Relaxed crystal structures

Hf2CuSi4 (Cmcm), relaxed in r2SCAN:
{"group": "Cmcm", "cell": {"a": 3.662, "b": 32.475, "c": 3.654}, "sites": [["Hf", "4c", 0, 0.0468, 0.25], ["Hf", "4c", 0, 0.3236, 0.25], ["Cu", "4c", 0, 0.75, 0.25], ["Si", "4c", 0, 0.203, 0.25], ["Si", "4c", 0, 0.4759, 0.25], ["Si", "4c", 0, 0.6122, 0.25], ["Si", "4c", 0, 0.8876, 0.25]]}

HfSi3 (Cmcm), relaxed in PBEsol:
{"group": "Cmcm", "cell": {"a": 3.668, "b": 18.788, "c": 3.679}, "sites": [["Hf", "4c", 0, 0.0812, 0.25], ["Si", "4c", 0, 0.4579, 0.25], ["Si", "4c", 0, 0.6877, 0.25], ["Si", "4c", 0, 0.8124, 0.25]]}

Hf3Si7 (Cmcm), relaxed in r2SCAN:
{"group": "Cmcm", "cell": {"a": 3.669, "b": 48.114, "c": 3.66}, "sites": [["Hf", "4c", 0, 0.0319, 0.25], ["Hf", "4c", 0, 0.6837, 0.25], ["Hf", "4c", 0, 0.3809, 0.25], ["Si", "4c", 0, 0.4839, 0.25], ["Si", "4c", 0, 0.5754, 0.25], ["Si", "4c", 0, 0.9244, 0.25], ["Si", "4c", 0, 0.1348, 0.25], ["Si", "4c", 0, 0.833, 0.25], ["Si", "4c", 0, 0.2257, 0.25], ["Si", "4c", 0, 0.2743, 0.25]]}

HfSi3 (Cmmm), relaxed in r2SCAN:
{"group": "Cmmm", "cell": {"a": 3.678, "b": 19.054, "c": 3.683}, "sites": [["Hf", "4i", 0, 0.1685, 0], ["Si", "4j", 0, 0.2909, 0.5], ["Si", "4j", 0, 0.0622, 0.5], ["Si", "4i", 0, 0.438, 0]]}

Hf2CuSi6 (Cmmm), relaxed in r2SCAN:
{"group": "Cmmm", "cell": {"a": 3.649, "b": 20.842, "c": 3.697}, "sites": [["Hf", "4i", 0, 0.1746, 0], ["Cu", "2c", 0.5, 0, 0.5], ["Si", "4j", 0, 0.2877, 0.5], ["Si", "4j", 0, 0.0764, 0.5], ["Si", "4i", 0, 0.4247, 0]]}

HfSi2 (Cmmm), relaxed in r2SCAN:
{"group": "Cmmm", "cell": {"a": 3.616, "b": 15.062, "c": 3.622}, "sites": [["Hf", "4i", 0, 0.1463, 0], ["Si", "4j", 0, 0.3021, 0.5], ["Si", "2b", 0.5, 0, 0], ["Si", "2d", 0, 0, 0.5]]}

HfSi2 (Pmmn), relaxed in r2SCAN:
{"group": "Pmmn", "origin": 2, "cell": {"a": 3.679, "b": 3.663, "c": 29.032}, "sites": [["Hf", "2b", 0.25, 0.75, 0.0357], ["Hf", "2a", 0.25, 0.25, 0.1382], ["Hf", "2a", 0.25, 0.25, 0.7169], ["Hf", "2b", 0.25, 0.75, 0.61], ["Si", "2b", 0.25, 0.75, 0.9423], ["Si", "2a", 0.25, 0.25, 0.889], ["Si", "2b", 0.25, 0.75, 0.2106], ["Si", "2b", 0.25, 0.75, 0.7894], ["Si", "2a", 0.25, 0.25, 0.3089], ["Si", "2b", 0.25, 0.75, 0.3625], ["Si", "2a", 0.25, 0.25, 0.4597], ["Si", "2a", 0.25, 0.25, 0.5403]]}
